Relaxed crystal structures

NiFe2O4 (C2/m), relaxed in r2SCANh:
{"group": "I2/m", "cell": {"a": 5.858, "b": 11.87, "c": 8.314, "beta": 89.6}, "sites": [["Ni", "4e", 0.25, 0.25, 0.25], ["Ni", "4g", 0, 0.1222, 0], ["Fe", "4h", 0.5, 0.1262, 0], ["Fe", "4i", 0.7554, 0, 0.7275], ["Fe", "8j", 0.7506, 0.1323, 0.3713], ["O", "4i", 0.7397, 0, 0.9787], ["O", "4i", 0.7479, 0, 0.4989], ["O", "8j", 0.7462, 0.2399, 0.9976], ["O", "8j", 0.9851, 0.1228, 0.7535], ["O", "8j", 0.5107, 0.1235, 0.7564]]}
